Relaxed crystal structures

CaRuInGe2 (I4/mmm), relaxed in r2SCAN:
{"group": "I4/mmm", "cell": {"a": 4.38, "c": 21.905}, "sites": [["Ca", "4e", 0, 0, 0.1378], ["Ru", "4e", 0, 0, 0.3027], ["In", "4c", 0, 0.5, 0], ["Ge", "4d", 0, 0.5, 0.25], ["Ge", "4e", 0, 0, 0.4091]]}

CaRuInGe2 (Pbcm), relaxed in r2SCAN:
{"group": "Pbcm", "cell": {"a": 13.056, "b": 5.667, "c": 5.873}, "sites": [["Ca", "4d", 0.2804, -0.0287, 0.25], ["Ru", "4c", 0.9133, 0.25, 0], ["Ge", "4d", 0.0606, 0.1127, 0.25], ["Ge", "4d", 0.1824, 0.4723, 0.25], ["In", "4c", 0.4774, 0.25, 0]]}

CaRuInGe2 (P42/mmc), relaxed in r2SCAN:
{"group": "P4_2/mmc", "cell": {"a": 9.365, "c": 9.152}, "sites": [["Ca", "4j", 0.2763, 0, 0], ["Ca", "2f", 0.5, 0.5, 0.25], ["Ca", "2c", 0, 0.5, 0], ["Ru", "8n", 0.2659, 0.2659, 0.25], ["In", "8o", 0, 0.1868, 0.1573], ["Ge", "8p", 0.5, 0.1721, 0.1762], ["Ge", "8q", 0.3228, 0.3517, 0]]}

CaRuInGe2 (P4/nmm), relaxed in r2SCAN:
{"group": "P4/nmm", "origin": 2, "cell": {"a": 4.365, "c": 11.105}, "sites": [["Ru", "2a", 0.75, 0.25, 0], ["In", "2b", 0.75, 0.25, 0.5], ["Ge", "2c", 0.25, 0.25, 0.0964], ["Ge", "2c", 0.25, 0.25, 0.3384], ["Ca", "2c", 0.25, 0.25, 0.7895]]}

CaRuInGe2 (P21/m), no spin, relaxed in r2SCAN:
{"group": "P2_1/m", "cell": {"a": 4.632, "b": 4.348, "c": 10.363, "beta": 95.6}, "sites": [["Ru", "2e", 0.8133, 0.25, 0.916], ["Ge", "2e", 0.3188, 0.25, 0.9963], ["Ge", "2e", 0.726, 0.25, 0.6873], ["Ca", "2e", 0.7707, 0.25, 0.2287], ["In", "2e", 0.2384, 0.25, 0.4989]]}

CaRuInGe2 (P4/nmm), no spin, relaxed in r2SCAN:
{"group": "P4/nmm", "origin": 2, "cell": {"a": 4.394, "c": 10.815}, "sites": [["Ge", "2a", 0.75, 0.25, 0], ["In", "2b", 0.75, 0.25, 0.5], ["Ru", "2c", 0.25, 0.25, 0.1067], ["Ge", "2c", 0.25, 0.25, 0.3242], ["Ca", "2c", 0.25, 0.25, 0.7797]]}

CaRuInGe2 (P21/m), relaxed in r2SCAN:
{"group": "P2_1/m", "cell": {"a": 4.633, "b": 4.348, "c": 10.362, "beta": 95.61}, "sites": [["Ru", "2e", 0.8134, 0.25, 0.9161], ["Ge", "2e", 0.319, 0.25, 0.9963], ["Ge", "2e", 0.7254, 0.25, 0.6874], ["Ca", "2e", 0.7711, 0.25, 0.2287], ["In", "2e", 0.2382, 0.25, 0.4989]]}

CaRuGe2 (P21/m), no spin, relaxed in r2SCAN:
{"group": "P2_1/m", "cell": {"a": 4.616, "b": 4.15, "c": 8.468, "beta": 102.66}, "sites": [["Ca", "2e", 0.4162, 0.25, 0.798], ["Ru", "2e", 0.1215, 0.25, 0.385], ["Ge", "2e", 0.0348, 0.25, 0.0938], ["Ge", "2e", 0.6768, 0.25, 0.4885]]}

CaRuInGe2 (Pmmn), relaxed in r2SCAN:
{"group": "Pmmn", "origin": 2, "cell": {"a": 20.657, "b": 4.331, "c": 4.641}, "sites": [["Ru", "4f", 0.9586, 0.25, 0.8323], ["Ge", "4f", 0.9975, 0.25, 0.3208], ["Ge", "4f", 0.8452, 0.25, 0.8004], ["Ca", "4f", 0.1184, 0.25, 0.7083], ["In", "2a", 0.25, 0.25, 0.17], ["In", "2b", 0.25, 0.75, 0.6763]]}

CaRuInGe2 (P21/m), no spin, relaxed in r2SCAN:
{"group": "P2_1/m", "cell": {"a": 4.602, "b": 4.302, "c": 21.501, "beta": 98.29}, "sites": [["Ge", "2e", 0.0235, 0.25, 0.0363], ["Ca", "2e", 0.5407, 0.75, 0.0774], ["Ru", "2e", 0.1454, 0.25, 0.1485], ["Ge", "2e", 0.6591, 0.25, 0.1883], ["Ge", "2e", 0.0255, 0.75, 0.1923], ["Ru", "2e", 0.5403, 0.75, 0.2329], ["Ca", "2e", 0.1251, 0.25, 0.3042], ["Ge", "2e", 0.6409, 0.75, 0.3442], ["In", "2e", 0.6759, 0.25, 0.4314], ["In", "2e", 0.1857, 0.75, 0.434]]}

CaRuInGe2 (Pnma), relaxed in r2SCAN:
{"group": "Pnma", "cell": {"a": 20.611, "b": 4.344, "c": 4.625}, "sites": [["Ru", "4c", 0.0425, 0.75, 0.1671], ["Ge", "4c", 0.0021, 0.75, 0.6806], ["Ge", "4c", 0.1573, 0.75, 0.2015], ["Ca", "4c", 0.1146, 0.25, 0.7211], ["In", "4c", 0.2515, 0.25, 0.1958]]}

CaRuInGe2 (C2/m), relaxed in r2SCAN:
{"group": "C2/m", "cell": {"a": 20.983, "b": 4.34, "c": 4.624, "beta": 99.41}, "sites": [["In", "2a", 0, 0, 0], ["In", "2d", 0, 0.5, 0.5], ["Ru", "4i", 0.7085, 0, 0.135], ["Ge", "4i", 0.748, 0, 0.6769], ["Ge", "4i", 0.5954, 0, 0.0889], ["Ca", "4i", 0.1321, 0, 0.6288]]}

CaRuInGe2 (C2/m), relaxed in r2SCAN:
{"group": "C2/m", "cell": {"a": 6.584, "b": 6.254, "c": 10.194, "beta": 94.31}, "sites": [["Ru", "4i", 0.2104, 0, 0.08], ["Ge", "4g", 0, 0.2935, 0], ["Ge", "4i", 0.2627, 0, 0.3146], ["Ca", "4i", 0.7738, 0, 0.2294], ["In", "4h", 0, 0.2428, 0.5]]}

CaPdInGe2 (P4/nmm), no spin, relaxed in r2SCAN:
{"group": "P4/nmm", "origin": 2, "cell": {"a": 4.406, "c": 11.024}, "sites": [["Ca", "2c", 0.25, 0.25, 0.2859], ["Pd", "2c", 0.25, 0.25, 0.6168], ["In", "2a", 0.75, 0.25, 0], ["Ge", "2b", 0.75, 0.25, 0.5], ["Ge", "2c", 0.25, 0.25, 0.8373]]}

CaRuInGe2 (C2/m), relaxed in r2SCAN:
{"group": "C2/m", "cell": {"a": 47.358, "b": 4.296, "c": 8.353, "beta": 95.64}, "sites": [["Ca", "4i", 0.0432, 0, 0.0907], ["Ca", "4i", 0.352, 0, 0.4329], ["Ca", "4i", 0.3551, 0, 0.9317], ["Ca", "4i", 0.4514, 0, 0.5088], ["Ru", "4i", 0.1951, 0, 0.0943], ["Ru", "4i", 0.1967, 0, 0.5952], ["Ru", "4i", 0.305, 0, 0.1559], ["Ru", "4i", 0.3045, 0, 0.6553], ["In", "4i", 0.1035, 0, 0.7204], ["In", "4i", 0.1059, 0, 0.3549], ["In", "4i", 0.4234, 0, 0.1281], ["In", "4i", 0.4874, 0, 0.1773], ["Ge", "4i", 0.0077, 0, 0.3599], ["Ge", "4i", 0.1645, 0, 0.8246], ["Ge", "4i", 0.1653, 0, 0.3303], ["Ge", "4i", 0.2256, 0, 0.3586], ["Ge", "4i", 0.2256, 0, 0.8639], ["Ge", "4i", 0.2774, 0, 0.3892], ["Ge", "4i", 0.2778, 0, 0.8915], ["Ge", "4i", 0.4164, 0, 0.7977]]}

CaRuGe2 (Cmcm), no spin, relaxed in r2SCAN:
{"group": "Cmcm", "cell": {"a": 4.291, "b": 35.045, "c": 4.21}, "sites": [["Ge", "4c", 0, 0.0226, 0.25], ["Ca", "4c", 0, 0.4577, 0.25], ["Ca", "4c", 0, 0.1147, 0.25], ["Ge", "4c", 0, 0.3661, 0.25], ["Ru", "4c", 0, 0.6774, 0.25], ["Ru", "4c", 0, 0.8225, 0.25], ["Ge", "4c", 0, 0.2132, 0.25], ["Ge", "4c", 0, 0.2833, 0.25]]}
